Relaxed structures: Im-3m Ir3Ge7(110) on P3221 SiO2(01-11)

2 cells of Ir3Ge7(110) on 3 of SiO2(01-11), with [1-1-1] along [1-213]; the film is strained by −2.7% and −3.4% in the plane and +2.7% along its normal. The learned potential PET-MAD placed the film on the substrate, for up to three pairs of terminations. DFT then relaxed up to 6 Å on each side of the interface, with the rest of the substrate held and the rest of the film rigid, and the same atoms of each slab alone.

The interface (56 Ge, 24 Ir, 108 O and 54 Si atoms), relaxed in r2SCAN+rVV10:
242
Lattice="-2.437 6.8404 0 -12.185 -6.8404 0 0 0 46.08" pbc="T T F"
O -13.514 -1.362 6.746
O -8.64 -1.362 6.746
O -3.766 -1.362 6.746
O -10.377 -3.368 7.545
O -7.94 3.472 7.545
O -3.065 3.472 7.545
Si -9.454 -2.025 7.86
Si -4.58 -2.025 7.86
Si -2.143 4.815 7.86
O -12.298 -5.225 8.011
O -9.861 1.616 8.011
O -4.987 1.616 8.011
Si -10.875 -4.575 8.431
Si -8.438 2.265 8.431
Si -3.564 2.265 8.431
O -10.539 -0.976 8.649
O -5.665 -0.976 8.649
O -12.319 0.99 8.559
O -7.445 0.99 8.559
O -2.571 0.99 8.559
O -3.228 5.864 8.649
Si -10.815 0.562 8.716
Si -5.941 0.562 8.716
Si -1.067 0.562 8.716
O -13.479 -2.534 9.218
O -8.605 -2.534 9.218
O -6.168 4.306 9.218
O -11.085 -4.132 9.991
O -8.648 2.708 9.991
O -3.774 2.708 9.991
Si -13.465 -2.137 10.75
Si -8.591 -2.137 10.75
O -10.47 0.84 10.662
O -5.596 0.84 10.662
O -0.722 0.84 10.662
Si -6.154 4.703 10.75
O -12.473 -0.868 11.033
O -7.599 -0.867 11.033
O -2.725 -0.868 11.033
Si -12.012 -4.604 11.183
Si -9.575 2.236 11.183
Si -4.701 2.236 11.183
O -10.006 -1.704 11.384
O -5.132 -1.704 11.384
O -2.695 5.136 11.384
O -13.042 -3.454 11.612
O -8.168 -3.454 11.612
Si -11.025 -0.511 11.604
Si -6.151 -0.511 11.604
Si -1.277 -0.511 11.604
O -5.731 3.386 11.612
O -11.078 -4.918 12.439
O -8.641 1.922 12.439
O -3.767 1.922 12.439
O -11.078 -0.194 13.18
O -6.204 -0.194 13.18
O -1.33 -0.194 13.18
Si -11.053 -4.657 14.034
Si -8.616 2.183 14.034
Si -3.742 2.183 14.034
O -12.947 -1.725 14.183
O -8.073 -1.725 14.183
O -3.199 -1.725 14.183
O -10.093 -3.396 14.355
O -7.656 3.445 14.355
O -2.782 3.444 14.355
Si -12.012 -0.438 14.47
Si -7.138 -0.438 14.47
Si -2.264 -0.438 14.47
O -12.53 -4.321 14.585
O -10.093 2.519 14.585
O -5.219 2.519 14.585
O -12.947 0.849 14.757
O -8.073 0.849 14.757
O -3.199 0.849 14.757
Si -13.49 -3.06 14.906
Si -8.616 -3.06 14.906
Si -6.179 3.78 14.906
O -11.078 -0.683 15.761
O -6.204 -0.683 15.761
O -1.33 -0.683 15.761
O -13.515 -2.799 16.501
O -8.641 -2.799 16.501
O -6.204 4.042 16.501
Si -11.053 -0.421 17.356
Si -6.179 -0.421 17.356
Si -1.305 -0.421 17.356
O -10.51 -4.33 17.504
O -8.073 2.51 17.504
O -3.199 2.51 17.504
O -10.093 0.84 17.677
O -5.219 0.84 17.677
O -0.345 0.84 17.677
Si -9.575 -3.043 17.792
Si -7.138 3.797 17.792
Si -2.264 3.797 17.792
O -12.53 -0.085 17.907
O -7.656 -0.085 17.907
O -2.782 -0.085 17.907
O -10.51 -1.756 18.079
O -5.636 -1.756 18.079
O -3.199 5.085 18.079
Si -11.053 -5.665 18.227
Si -8.616 1.176 18.227
Si -3.742 1.176 18.227
O -8.641 -3.287 19.082
O -6.204 3.553 19.082
O -1.33 3.553 19.082
O -11.078 -5.403 19.823
O -8.641 1.437 19.823
O -3.767 1.437 19.823
Si -8.55 -2.908 20.649
Si -13.454 -2.976 20.674
Si -6.157 3.8 20.69
O -7.552 -1.643 20.795
O -10.549 0.064 20.751
O -12.484 -1.708 20.911
O -0.833 -0.075 20.9
Si -12.043 -5.641 21.116
Si -9.56 1.291 21.147
O -5.203 5.054 21.058
O -5.206 -2.732 21.212
O -10.011 -2.521 21.203
O -5.432 -0.111 21.19
Si -4.568 1.247 21.202
O -2.73 4.205 21.256
O -12.895 -4.301 21.389
O -7.98 -4.202 21.422
O -5.6 2.471 21.398
Si -11.03 -1.294 21.472
Si -6.159 -1.485 21.61
Si -3.74 5.405 21.65
O -3.39 1.277 22.308
O -11.199 -5.95 22.444
O -8.683 1 22.474
O -11.058 -0.939 23.035
O -6.477 -1.561 23.164
O -3.773 5.525 23.276
Si -3.523 1.394 23.915
Si -11.017 -5.59 24.004
O -9.951 -4.385 24.058
O -12.762 -2.601 24.063
Si -8.599 1.14 24.098
O -5.098 1.61 24.164
O -5.778 4.138 24.312
Si -11.848 -1.285 24.391
O -7.573 2.333 24.518
O -2.631 2.601 24.533
Si -4.821 5.434 24.527
Si -7.125 -1.548 24.638
O -3.193 -0.023 24.558
O -12.885 -0.077 24.741
O -10.044 1.468 24.736
O -12.408 -5.131 24.756
O -8.043 -0.215 24.76
O -8.094 -2.811 24.886
Si -6.034 2.654 24.964
Si -1.152 3.085 25.059
Si -8.742 -4.267 25.161
O -10.702 -1.5 25.511
O -5.9 -1.539 25.66
O -4.271 5.312 26.048
Ge -10.757 -2.509 26.993
Ge -5.495 4.585 27.22
Ge -12.072 -4.949 27.299
Ir -9.691 -4.694 27.321
Ir -13.157 -2.805 27.311
Ir -5.235 2.157 27.265
Ir -5.624 -2.437 27.415
Ge -7.612 2.054 27.418
Ge -12.648 -0.321 28.011
Ge -3.075 3.113 27.996
Ge -7.712 -3.609 28.086
Ge -5.415 -0.136 28.178
Ge -9.848 -1.417 29.203
Ge -0.98 0.829 29.296
Ir -10.776 0.936 29.341
Ir -3.508 1.016 29.312
Ir -2.388 5.352 29.304
Ir -7.304 -1.456 29.376
Ge -2.474 -1.311 29.388
Ge -8.303 0.797 29.444
Ge -10.305 -4.528 29.84
Ge -12.655 -2.877 29.834
Ge -5.29 -2.818 29.829
Ge -5.461 2.364 29.831
Ir -12.28 -4.808 31.409
Ir -10.678 -2.575 31.381
Ge -8.22 -2.501 31.411
Ge -13.902 -0.294 31.391
Ge -6.598 -0.276 31.443
Ge -11.454 -0.241 31.41
Ge -4.169 -0.205 31.407
Ge -9.882 2.014 31.419
Ge -2.562 2.01 31.414
Ir -7.398 2.067 31.438
Ir -5.797 4.298 31.411
Ge -3.32 4.336 31.403
Ge -10.272 -4.523 32.996
Ge -12.684 -2.828 33.001
Ge -5.373 -2.828 33.001
Ge -5.398 2.317 32.996
Ge -9.873 -1.43 33.522
Ir -7.379 -1.42 33.539
Ge -2.562 -1.43 33.522
Ir -10.705 0.911 33.545
Ge -8.212 0.922 33.521
Ir -3.394 0.911 33.545
Ge -0.901 0.922 33.521
Ir -2.505 5.42 33.539
Ge -7.825 -3.671 34.611
Ge -12.7 -0.252 34.603
Ge -5.389 -0.252 34.603
Ge -2.951 3.169 34.611
Ir -9.828 -4.831 35.516
Ir -13.136 -2.514 35.524
Ir -5.825 -2.514 35.524
Ir -4.954 2.009 35.516
Ge -12.296 -4.828 35.585
Ge -10.668 -2.521 35.586
Ge -7.422 2.012 35.585
Ge -5.794 4.319 35.586
Ge -7.779 -1.147 36.23
Ge -10.31 0.64 36.23
Ge -2.999 0.64 36.23
Ge -2.905 5.694 36.23
Ir -9.858 -1.394 37.58
Ir -2.547 -1.394 37.58
Ir -8.231 0.889 37.583
Ir -0.92 0.889 37.583
Ge -10.667 -5.854 37.831
Ge -9.137 -3.732 37.836
Ge -6.522 -3.615 37.846
Ge -12.297 -1.485 37.835
Ge -4.986 -1.485 37.835
Ge -5.793 0.986 37.831
Ge -4.263 3.108 37.836
Ge -1.649 3.226 37.846
Ge -7.935 -1.074 39.347
Ge -10.156 0.55 39.348
Ge -2.845 0.55 39.348
Ge -3.061 5.767 39.347

The strained slab of Im-3m Ir3Ge7(110) alone (56 Ge and 24 Ir atoms), relaxed in r2SCAN+rVV10:
80
Lattice="-2.437 6.8404 0 -12.185 -6.8404 0 0 0 25.6" pbc="T T F"
Ge -12.259 -4.78 6.656
Ge -10.687 -2.545 6.657
Ge -7.385 2.06 6.656
Ge -5.813 4.295 6.657
Ir -9.899 -4.764 7.033
Ir -13.047 -2.561 7.033
Ir -5.736 -2.561 7.033
Ir -5.025 2.076 7.033
Ge -7.817 -3.663 7.714
Ge -12.691 -0.242 7.733
Ge -5.38 -0.242 7.734
Ge -2.944 3.178 7.714
Ge -9.825 -1.36 8.836
Ge -2.514 -1.36 8.836
Ge -8.247 0.876 8.835
Ge -0.936 0.876 8.835
Ir -7.325 -1.442 8.962
Ir -10.747 0.958 8.963
Ir -3.436 0.958 8.963
Ir -2.451 5.398 8.962
Ge -10.287 -4.506 9.42
Ge -12.659 -2.818 9.421
Ge -5.348 -2.818 9.421
Ge -5.412 2.334 9.42
Ir -12.263 -4.774 10.993
Ir -10.682 -2.551 10.993
Ge -8.22 -2.495 11.011
Ge -13.921 -0.264 11.012
Ge -6.61 -0.264 11.012
Ge -11.46 -0.22 11.014
Ge -4.149 -0.22 11.014
Ge -9.852 2.01 11.012
Ge -2.541 2.01 11.012
Ir -7.389 2.066 10.993
Ir -5.808 4.29 10.993
Ge -3.346 4.346 11.01
Ge -10.265 -4.511 12.592
Ge -12.678 -2.816 12.598
Ge -5.367 -2.816 12.598
Ge -5.391 2.329 12.592
Ge -9.867 -1.418 13.119
Ir -7.372 -1.408 13.135
Ge -2.556 -1.418 13.119
Ir -10.698 0.923 13.141
Ge -8.205 0.933 13.117
Ir -3.387 0.923 13.141
Ge -0.894 0.933 13.117
Ir -2.498 5.432 13.135
Ge -7.818 -3.659 14.207
Ge -12.694 -0.24 14.2
Ge -5.383 -0.24 14.2
Ge -2.944 3.181 14.207
Ir -9.821 -4.819 15.112
Ir -13.129 -2.502 15.12
Ir -5.818 -2.502 15.12
Ir -4.947 2.021 15.112
Ge -12.289 -4.816 15.181
Ge -10.661 -2.509 15.182
Ge -7.415 2.024 15.181
Ge -5.787 4.331 15.182
Ge -7.772 -1.135 15.827
Ge -10.303 0.652 15.826
Ge -2.992 0.652 15.826
Ge -2.898 5.706 15.827
Ir -9.851 -1.382 17.177
Ir -2.54 -1.382 17.177
Ir -8.225 0.901 17.179
Ir -0.914 0.901 17.179
Ge -10.66 -5.842 17.428
Ge -9.13 -3.72 17.433
Ge -6.516 -3.603 17.443
Ge -12.29 -1.473 17.432
Ge -4.98 -1.473 17.432
Ge -5.786 0.998 17.428
Ge -4.256 3.12 17.433
Ge -1.642 3.238 17.443
Ge -7.928 -1.062 18.943
Ge -10.149 0.562 18.945
Ge -2.838 0.562 18.945
Ge -3.054 5.779 18.943

The interface (56 Ge, 24 Ir, 108 O and 54 Si atoms), relaxed in r2SCAN+rVV10:
242
Lattice="-2.437 6.8404 0 -12.185 -6.8404 0 0 0 46.08" pbc="T T F"
O -13.514 -1.362 6.868
O -8.64 -1.362 6.868
O -3.766 -1.362 6.868
O -10.377 -3.368 7.667
O -7.94 3.472 7.667
O -3.065 3.472 7.667
Si -9.454 -2.025 7.982
Si -4.58 -2.025 7.982
Si -2.143 4.815 7.982
O -12.298 -5.225 8.132
O -9.861 1.616 8.132
O -4.987 1.616 8.132
Si -10.875 -4.575 8.552
Si -8.438 2.265 8.552
Si -3.564 2.265 8.552
O -12.319 0.99 8.681
O -7.445 0.99 8.681
O -2.571 0.99 8.681
O -10.539 -0.976 8.771
O -5.665 -0.976 8.771
Si -10.815 0.562 8.837
Si -5.941 0.562 8.837
Si -1.067 0.562 8.837
O -3.228 5.864 8.771
O -13.479 -2.534 9.34
O -8.605 -2.534 9.34
O -6.168 4.306 9.34
O -11.085 -4.132 10.113
O -8.648 2.708 10.113
O -3.774 2.708 10.113
O -10.47 0.84 10.783
O -5.596 0.84 10.783
O -0.722 0.84 10.783
Si -13.465 -2.137 10.871
Si -8.591 -2.137 10.871
Si -6.154 4.703 10.871
O -12.473 -0.868 11.155
O -7.599 -0.867 11.155
O -2.725 -0.868 11.155
Si -12.012 -4.604 11.305
Si -9.575 2.236 11.305
Si -4.701 2.236 11.305
O -10.006 -1.704 11.506
O -5.132 -1.704 11.506
O -2.695 5.136 11.506
O -13.042 -3.454 11.734
O -8.168 -3.454 11.734
Si -11.025 -0.511 11.725
Si -6.151 -0.511 11.725
Si -1.277 -0.511 11.725
O -5.731 3.386 11.734
O -11.078 -4.918 12.56
O -8.641 1.922 12.56
O -3.767 1.922 12.56
O -11.078 -0.194 13.301
O -6.204 -0.194 13.301
O -1.33 -0.194 13.301
Si -11.053 -4.657 14.156
Si -8.616 2.183 14.156
Si -3.742 2.183 14.156
O -12.947 -1.725 14.304
O -8.073 -1.725 14.304
O -3.199 -1.725 14.304
O -10.093 -3.396 14.476
O -7.656 3.445 14.476
O -2.782 3.444 14.476
Si -12.012 -0.438 14.591
Si -7.138 -0.438 14.591
Si -2.264 -0.438 14.591
O -12.53 -4.321 14.706
O -10.093 2.519 14.706
O -5.219 2.519 14.706
O -12.947 0.849 14.879
O -8.073 0.849 14.879
O -3.199 0.849 14.879
Si -13.49 -3.06 15.027
Si -8.616 -3.06 15.027
Si -6.179 3.78 15.027
O -11.078 -0.683 15.882
O -6.204 -0.683 15.882
O -1.33 -0.683 15.882
O -13.515 -2.799 16.623
O -8.641 -2.799 16.623
O -6.204 4.042 16.623
Si -11.053 -0.421 17.477
Si -6.179 -0.421 17.477
Si -1.305 -0.421 17.477
O -10.51 -4.33 17.626
O -8.073 2.51 17.626
O -3.199 2.51 17.626
O -10.093 0.84 17.798
O -5.219 0.84 17.798
O -0.345 0.84 17.798
Si -9.575 -3.043 17.913
Si -7.138 3.797 17.913
Si -2.264 3.797 17.913
O -12.53 -0.085 18.028
O -7.656 -0.085 18.028
O -2.782 -0.085 18.028
O -10.51 -1.756 18.2
O -5.636 -1.756 18.2
O -3.199 5.085 18.2
Si -11.053 -5.665 18.349
Si -8.616 1.176 18.349
Si -3.742 1.176 18.349
O -8.641 -3.287 19.204
O -6.204 3.553 19.204
O -1.33 3.553 19.204
O -11.078 -5.403 19.944
O -8.641 1.437 19.944
O -3.767 1.437 19.944
Si -13.424 -2.978 20.8
Si -8.534 -2.889 20.754
Si -6.14 3.825 20.813
O -7.539 -1.619 20.871
O -12.452 -1.704 21.037
O -0.805 -0.058 21.072
O -10.496 0.07 21.113
Si -11.995 -5.641 21.248
O -5.165 5.065 21.182
O -9.995 -2.535 21.303
O -5.446 -0.083 21.332
Si -9.513 1.345 21.317
Si -4.564 1.264 21.332
O -5.182 -2.688 21.361
O -2.691 4.213 21.405
O -12.832 -4.287 21.541
O -7.968 -4.168 21.536
O -5.581 2.498 21.521
Si -6.172 -1.46 21.727
Si -11.012 -1.345 21.675
Si -3.711 5.412 21.804
O -10.977 -5.98 22.451
O -3.401 1.261 22.457
O -8.602 1.232 22.641
O -6.587 -1.546 23.265
O -11.065 -1.276 23.278
O -3.719 5.572 23.418
Si -10.925 -5.639 24.015
Si -3.578 1.313 24.064
O -9.993 -4.364 24.258
Si -8.593 1.394 24.272
O -5.141 1.592 24.308
O -12.427 -5.396 24.561
O -12.776 -2.771 24.67
Si -11.801 -1.477 24.68
Si -7.297 -1.403 24.701
O -3.281 -0.135 24.685
O -7.514 2.512 24.749
O -5.466 4.131 24.721
O -12.811 -0.142 24.815
O -8.139 -0.047 24.825
O -2.631 2.435 24.764
Si -4.629 5.505 24.782
O -10.051 1.716 24.883
O -8.239 -2.638 25.069
Si -1.099 2.642 25.271
Si -5.948 2.663 25.26
Si -8.829 -4.121 25.426
O -6.061 -1.351 25.754
O -10.776 -1.433 25.901
O -3.808 5.75 26.148
Ge -5.17 -0.212 26.874
Ge -12.958 0.124 26.981
Ir -9.91 -4.56 27.574
Ge -10.877 -2.256 27.593
Ir -5.465 2.164 27.574
Ge -12.609 -4.377 27.659
Ge -7.948 2.311 27.813
Ge -6.247 4.603 27.776
Ir -6.356 -2.187 27.924
Ir -13.397 -2.006 27.907
Ge -10.197 1.058 27.987
Ge -3.457 5.826 27.978
Ge -8.362 -0.698 28.206
Ge -3.229 1.196 28.271
Ge -10.962 -5.526 29.801
Ge -9.413 -3.378 29.782
Ir -2.897 -1.033 29.805
Ir -1.273 1.211 29.785
Ge -4.596 3.41 29.79
Ge -2.097 3.539 29.791
Ge -5.386 -1.095 29.902
Ir -10.195 -1.045 29.913
Ge -6.188 1.23 29.857
Ge -6.97 -3.331 29.953
Ge -12.611 -1.018 29.958
Ir -8.631 1.18 30.064
Ge -3.28 0.921 31.404
Ge -3.341 6.083 31.38
Ge -8.2 -0.789 31.487
Ge -10.645 0.935 31.465
Ge -12.682 -4.518 31.944
Ge -6.124 4.671 31.947
Ir -10.19 -4.506 32
Ir -13.553 -2.177 31.957
Ge -11.04 -2.19 31.98
Ir -6.185 -2.172 32.023
Ge -7.754 2.34 32.046
Ir -5.273 2.327 31.978
Ge -8.201 -3.345 33.022
Ge -13.075 0.077 33.029
Ge -5.764 0.077 33.029
Ge -3.327 3.496 33.022
Ge -10.247 -1.079 34.046
Ir -7.758 -1.089 34.022
Ge -2.936 -1.079 34.046
Ir -11.083 1.241 34.025
Ge -8.596 1.228 34.049
Ir -3.772 1.241 34.025
Ge -1.285 1.228 34.049
Ir -2.884 5.752 34.022
Ge -10.614 -4.223 34.618
Ge -13.103 -2.47 34.618
Ge -5.792 -2.47 34.618
Ge -5.74 2.617 34.618
Ir -12.649 -4.455 36.042
Ir -11.07 -2.233 36.04
Ir -7.775 2.385 36.042
Ir -6.196 4.607 36.04
Ge -8.635 -2.203 36.171
Ge -14.307 0.048 36.23
Ge -6.996 0.048 36.23
Ge -11.849 0.101 36.238
Ge -4.538 0.101 36.238
Ge -10.212 2.351 36.173
Ge -2.901 2.351 36.173
Ge -3.761 4.637 36.171
Ge -10.883 -4.211 37.949
Ge -12.851 -2.474 37.936
Ge -5.54 -2.474 37.936
Ge -6.009 2.629 37.949
Ir -7.778 -1.241 38.209
Ir -11.067 1.391 38.214
Ir -3.756 1.391 38.214
Ir -2.904 5.6 38.209
Ge -10.375 -1.031 38.387
Ge -3.064 -1.031 38.387
Ge -8.478 1.172 38.382
Ge -1.167 1.172 38.382
Ge -8.22 -3.342 39.216
Ge -3.346 3.498 39.216

The strained slab of Im-3m Ir3Ge7(110) alone (56 Ge and 24 Ir atoms), relaxed in r2SCAN+rVV10:
80
Lattice="-2.437 6.8404 0 -12.185 -6.8404 0 0 0 25.6" pbc="T T F"
Ge -13.036 0.102 6.535
Ge -5.726 0.102 6.535
Ge -12.721 -4.404 7.49
Ge -10.905 -2.238 7.492
Ge -7.847 2.438 7.491
Ge -6.031 4.603 7.49
Ir -10.165 -4.66 7.567
Ir -13.459 -1.979 7.566
Ir -6.149 -1.979 7.566
Ir -5.292 2.181 7.567
Ge -8.406 -0.768 7.805
Ge -10.345 0.972 7.806
Ge -3.036 0.971 7.808
Ge -3.53 6.073 7.808
Ge -11.024 -5.587 9.645
Ge -9.395 -3.374 9.572
Ge -6.918 -3.264 9.572
Ge -12.6 -1.052 9.644
Ge -5.29 -1.052 9.644
Ge -6.151 1.254 9.646
Ge -4.521 3.467 9.572
Ge -2.043 3.576 9.572
Ir -10.146 -1.013 9.724
Ir -2.836 -1.013 9.724
Ir -8.605 1.215 9.725
Ir -1.293 1.215 9.725
Ge -8.152 -0.773 11.209
Ge -10.6 0.975 11.21
Ge -3.288 0.975 11.21
Ge -3.278 6.067 11.209
Ge -12.635 -4.48 11.754
Ir -10.143 -4.482 11.769
Ir -13.482 -2.155 11.768
Ge -10.991 -2.158 11.752
Ir -6.17 -2.155 11.768
Ge -7.76 2.36 11.754
Ir -5.269 2.358 11.769
Ge -6.117 4.682 11.752
Ge -8.156 -3.319 12.797
Ge -13.031 0.103 12.804
Ge -5.72 0.103 12.804
Ge -3.282 3.522 12.797
Ge -10.202 -1.054 13.821
Ir -7.713 -1.063 13.796
Ge -2.891 -1.054 13.821
Ir -11.038 1.267 13.799
Ge -8.551 1.254 13.823
Ir -3.727 1.266 13.799
Ge -1.24 1.254 13.823
Ir -2.839 5.777 13.796
Ge -10.569 -4.197 14.393
Ge -13.058 -2.444 14.393
Ge -5.747 -2.444 14.393
Ge -5.695 2.643 14.393
Ir -12.604 -4.43 15.817
Ir -11.026 -2.208 15.814
Ir -7.73 2.411 15.817
Ir -6.152 4.633 15.814
Ge -8.59 -2.178 15.945
Ge -10.167 2.377 15.947
Ge -2.856 2.377 15.947
Ge -3.716 4.663 15.945
Ge -14.262 0.074 16.005
Ge -11.804 0.127 16.012
Ge -6.952 0.074 16.005
Ge -4.493 0.126 16.012
Ge -10.839 -4.185 17.723
Ge -12.806 -2.448 17.711
Ge -5.495 -2.448 17.711
Ge -5.965 2.655 17.723
Ir -7.733 -1.215 17.983
Ir -11.022 1.417 17.988
Ir -3.711 1.417 17.988
Ir -2.859 5.625 17.983
Ge -10.33 -1.006 18.161
Ge -3.019 -1.006 18.161
Ge -8.433 1.198 18.156
Ge -1.122 1.198 18.156
Ge -8.176 -3.317 18.99
Ge -3.302 3.524 18.99

The interface (56 Ge, 24 Ir, 108 O and 54 Si atoms), relaxed in r2SCAN+rVV10:
242
Lattice="-2.437 6.8404 0 -12.185 -6.8404 0 0 0 46.08" pbc="T T F"
O -13.514 -1.362 6.795
O -8.64 -1.362 6.795
O -3.766 -1.362 6.795
O -10.377 -3.368 7.594
O -7.94 3.472 7.594
O -3.065 3.472 7.594
Si -9.454 -2.025 7.909
Si -4.58 -2.025 7.909
Si -2.143 4.815 7.909
O -12.298 -5.225 8.059
O -9.861 1.616 8.059
O -4.987 1.616 8.059
Si -10.875 -4.575 8.479
Si -8.438 2.265 8.479
Si -3.564 2.265 8.479
O -12.319 0.99 8.608
O -7.445 0.99 8.608
O -2.571 0.99 8.608
O -10.539 -0.976 8.698
O -5.665 -0.976 8.698
O -3.228 5.864 8.698
Si -10.815 0.562 8.765
Si -5.941 0.562 8.765
Si -1.067 0.562 8.765
O -13.479 -2.534 9.267
O -8.605 -2.534 9.267
O -6.168 4.306 9.267
O -11.085 -4.132 10.04
O -8.648 2.708 10.04
O -3.774 2.708 10.04
O -10.47 0.84 10.71
O -5.596 0.84 10.71
O -0.722 0.84 10.71
Si -13.465 -2.137 10.798
Si -8.591 -2.137 10.798
Si -6.154 4.703 10.798
O -12.473 -0.868 11.082
O -7.599 -0.867 11.082
O -2.725 -0.868 11.082
Si -12.012 -4.604 11.232
Si -9.575 2.236 11.232
Si -4.701 2.236 11.232
O -10.006 -1.704 11.433
O -5.132 -1.704 11.433
O -2.695 5.136 11.433
O -13.042 -3.454 11.661
O -8.168 -3.454 11.661
Si -11.025 -0.511 11.652
Si -6.151 -0.511 11.652
Si -1.277 -0.511 11.652
O -5.731 3.386 11.661
O -11.078 -4.918 12.488
O -8.641 1.922 12.488
O -3.767 1.922 12.488
O -11.078 -0.194 13.228
O -6.204 -0.194 13.228
O -1.33 -0.194 13.228
Si -11.053 -4.657 14.083
Si -8.616 2.183 14.083
Si -3.742 2.183 14.083
O -12.947 -1.725 14.232
O -8.073 -1.725 14.232
O -3.199 -1.725 14.232
O -10.093 -3.396 14.404
O -7.656 3.445 14.404
O -2.782 3.444 14.404
Si -12.012 -0.438 14.519
Si -7.138 -0.438 14.519
Si -2.264 -0.438 14.519
O -12.53 -4.321 14.634
O -10.093 2.519 14.634
O -5.219 2.519 14.634
O -12.947 0.849 14.806
O -8.073 0.849 14.806
O -3.199 0.849 14.806
Si -13.49 -3.06 14.954
Si -8.616 -3.06 14.954
Si -6.179 3.78 14.954
O -11.078 -0.683 15.809
O -6.204 -0.683 15.809
O -1.33 -0.683 15.809
O -13.515 -2.799 16.55
O -8.641 -2.799 16.55
O -6.204 4.042 16.55
Si -11.053 -0.421 17.405
Si -6.179 -0.421 17.405
Si -1.305 -0.421 17.405
O -10.51 -4.33 17.553
O -8.073 2.51 17.553
O -3.199 2.51 17.553
O -10.093 0.84 17.725
O -5.219 0.84 17.725
O -0.345 0.84 17.725
Si -9.575 -3.043 17.84
Si -7.138 3.797 17.84
Si -2.264 3.797 17.84
O -12.53 -0.085 17.955
O -7.656 -0.085 17.955
O -2.782 -0.085 17.955
O -10.51 -1.756 18.128
O -5.636 -1.756 18.128
O -3.199 5.085 18.128
Si -11.053 -5.665 18.276
Si -8.616 1.176 18.276
Si -3.742 1.176 18.276
O -8.641 -3.287 19.131
O -6.204 3.553 19.131
O -1.33 3.553 19.131
O -11.078 -5.403 19.871
O -8.641 1.437 19.871
O -3.767 1.437 19.871
Si -13.479 -3.022 20.738
Si -8.614 -3.046 20.735
O -5.692 -0.079 20.704
Si -6.175 3.836 20.731
O -10.493 -0.124 20.948
O -0.726 -0.101 20.945
O -7.673 -1.769 21.022
O -5.18 5.07 21.04
O -12.513 -1.767 21.07
Si -4.761 1.18 21.103
Si -11.981 -5.644 21.206
O -5.225 -2.648 21.235
Si -9.553 1.171 21.173
O -10.092 -2.727 21.292
O -2.76 4.155 21.314
O -8.059 -4.383 21.441
O -5.669 2.474 21.431
O -12.921 -4.352 21.452
Si -6.192 -1.383 21.519
Si -11.04 -1.466 21.666
Si -3.727 5.407 21.665
O -8.54 0.928 22.4
O -3.81 0.866 22.354
O -11.097 -5.868 22.541
O -6.17 -0.981 23.074
O -11.058 -1.269 23.266
O -3.792 5.652 23.271
O -5.916 4.279 23.838
Si -3.726 1.288 23.905
O -7.823 -2.725 24.027
Si -8.6 1.132 24.002
Si -10.969 -5.577 24.139
O -2.647 2.49 24.063
O -10.001 -4.284 24.332
Si -6.981 -1.374 24.418
O -10.13 1.464 24.402
O -5.179 1.746 24.422
O -7.711 2.417 24.414
Si -4.912 5.438 24.439
O -12.898 -2.617 24.557
Si -11.855 -1.374 24.677
O -8.064 -0.195 24.738
O -3.236 -0.001 24.724
Si -6.226 2.947 24.737
O -12.416 -5.206 24.799
Si -8.47 -3.987 24.829
O -12.759 -0.03 24.867
Si -1.357 2.81 24.996
O -5.931 -1.548 25.6
O -10.828 -1.58 25.918
O -4.403 4.927 25.883
Ge -9.536 -2.552 26.766
Ge -5.684 3.876 26.841
Ge -7.494 -4.143 27.162
Ge -2.271 2.969 27.268
Ge -5.566 -1.69 27.386
Ge -11.378 0.378 28.439
Ge -7.044 2.164 28.438
Ge -12.774 -1.658 28.52
Ge -4.157 0.193 28.511
Ge -12.017 -4.159 28.589
Ir -7.802 -1.971 28.57
Ge -8.792 0.237 28.556
Ge -1.392 0.351 28.578
Ir -9.554 -4.119 28.736
Ir -4.563 2.65 28.672
Ir -2.981 4.871 28.781
Ge -5.12 4.704 30.055
Ge -7.437 -3.893 30.158
Ge -9.912 -2.152 30.162
Ge -2.635 2.89 30.272
Ge -6.979 -0.852 30.624
Ir -7.904 1.491 30.698
Ge -5.404 1.55 30.747
Ir -0.589 1.545 30.746
Ge -2.186 6.068 30.748
Ge -10.281 -5.288 30.776
Ir -11.901 -0.775 30.795
Ir -4.552 -0.745 30.82
Ge -9.886 0.377 31.715
Ge -7.441 3.79 31.683
Ge -12.322 -3.046 31.754
Ge -2.554 0.354 31.751
Ir -9.415 2.624 32.747
Ge -9.463 -4.187 32.833
Ir -10.335 -1.868 32.772
Ge -7.833 -1.859 32.767
Ge -4.62 2.647 32.827
Ir -2.129 2.618 32.775
Ir -5.468 4.958 32.792
Ge -2.994 4.952 32.815
Ge -12.313 -5.614 33.322
Ge -12.346 -0.473 33.319
Ge -5.035 -0.473 33.319
Ge -7.439 1.226 33.322
Ir -10.322 -5.356 34.868
Ge -6.251 -3.063 34.926
Ge -11.103 -3.029 34.932
Ge -9.493 -0.786 34.928
Ge -2.182 -0.786 34.928
Ir -14.341 -0.732 34.865
Ir -7.03 -0.732 34.865
Ge -10.297 1.535 34.93
Ir -5.448 1.484 34.868
Ge -2.986 1.535 34.93
Ge -6.229 3.811 34.932
Ge -1.377 3.778 34.926
Ge -12.281 -5.651 36.497
Ge -12.386 -0.444 36.494
Ge -5.075 -0.444 36.494
Ge -7.407 1.19 36.497
Ir -10.384 -1.846 36.949
Ir -9.409 2.601 36.946
Ir -2.098 2.601 36.946
Ir -5.51 4.995 36.949
Ge -9.463 -4.16 37.157
Ge -7.891 -1.927 37.161
Ge -4.589 2.681 37.157
Ge -3.018 4.913 37.161
Ge -12.343 -3.041 38.222
Ge -9.899 0.376 38.239
Ge -2.588 0.376 38.239
Ge -7.469 3.8 38.222
Ir -12.694 -5.36 38.873
Ir -11.982 -0.726 38.869
Ir -4.671 -0.726 38.869
Ir -7.82 1.48 38.873
Ge -10.319 -5.321 39.266
Ge -7.045 -0.763 39.276
Ge -5.445 1.52 39.266
Ge -2.171 6.078 39.276
